Relaxed structures: monolayer antimonene on Zn(0001)

The learned potential PET-MAD placed the sheet on the contact. DFT then relaxed the sheet and the contact's outer planes.

The sheet on a slab of the contact (Sb6Zn28), relaxed in r2SCAN+rVV10:
34
Lattice="0 7.0505 0 -6.1059 -3.5253 0 0 0 25.8875" pbc="T T F"
Zn -5.815 -2.014 7.094
Zn -1.454 -0.504 7.094
Zn -4.071 0 7.094
Zn -2.326 2.014 7.094
Zn -4.943 2.518 7.094
Zn -0.582 4.029 7.094
Zn -3.198 4.532 7.094
Zn -4.361 -1.511 9.409
Zn 0 0 9.409
Zn -2.617 0.504 9.409
Zn -5.234 1.007 9.409
Zn -0.872 2.518 9.409
Zn -3.489 3.022 9.409
Zn -1.745 5.036 9.409
Zn -5.815 -2.014 11.685
Zn -1.454 -0.504 11.685
Zn -4.071 0 11.685
Zn -2.326 2.014 11.685
Zn -4.943 2.518 11.685
Zn -0.582 4.029 11.685
Zn -3.198 4.532 11.685
Zn -5.24 1.003 13.923
Zn -3.488 3.016 13.947
Zn -4.374 -1.522 13.958
Zn -1.747 5.044 13.955
Zn -2.617 0.51 14.123
Zn -0.867 2.513 14.161
Zn -0.007 7.04 14.195
Sb -3.265 -0.147 17.049
Sb -1.258 3.249 17.061
Sb -5.433 3.342 17.072
Sb -3.317 4.503 18.604
Sb -5.35 0.969 18.661
Sb -1.291 0.974 18.8

The sheet on a slab of the contact (Sb6Zn35), relaxed in r2SCAN+rVV10:
41
Lattice="0 7.0505 0 -6.1059 -3.5253 0 0 0 28.1659" pbc="T T F"
Zn -4.361 -1.511 7.045
Zn 0 0 7.045
Zn -2.617 0.504 7.045
Zn -5.234 1.007 7.045
Zn -0.872 2.518 7.045
Zn -3.489 3.022 7.045
Zn -1.745 5.036 7.045
Zn -5.815 -2.014 9.392
Zn -1.454 -0.504 9.392
Zn -4.071 0 9.392
Zn -2.326 2.014 9.392
Zn -4.943 2.518 9.392
Zn -0.582 4.029 9.392
Zn -3.198 4.532 9.392
Zn -4.361 -1.511 11.652
Zn 0 0 11.652
Zn -2.617 0.504 11.652
Zn -5.234 1.007 11.652
Zn -0.872 2.518 11.652
Zn -3.489 3.022 11.652
Zn -1.745 5.036 11.652
Zn -5.815 -2.014 13.929
Zn -1.454 -0.504 13.929
Zn -4.071 0 13.929
Zn -2.326 2.014 13.929
Zn -4.943 2.518 13.929
Zn -0.582 4.029 13.929
Zn -3.198 4.532 13.929
Zn -4.374 -1.516 16.242
Zn -5.238 1.007 16.21
Zn -3.487 3.016 16.231
Zn -1.742 5.047 16.238
Zn -2.616 0.506 16.446
Zn -0.872 2.519 16.481
Zn -6.104 3.52 16.534
Sb -3.266 -0.129 19.389
Sb -1.252 3.278 19.399
Sb -5.42 3.359 19.415
Sb -5.344 0.988 21.011
Sb -3.309 4.525 20.953
Sb -1.286 0.996 21.128
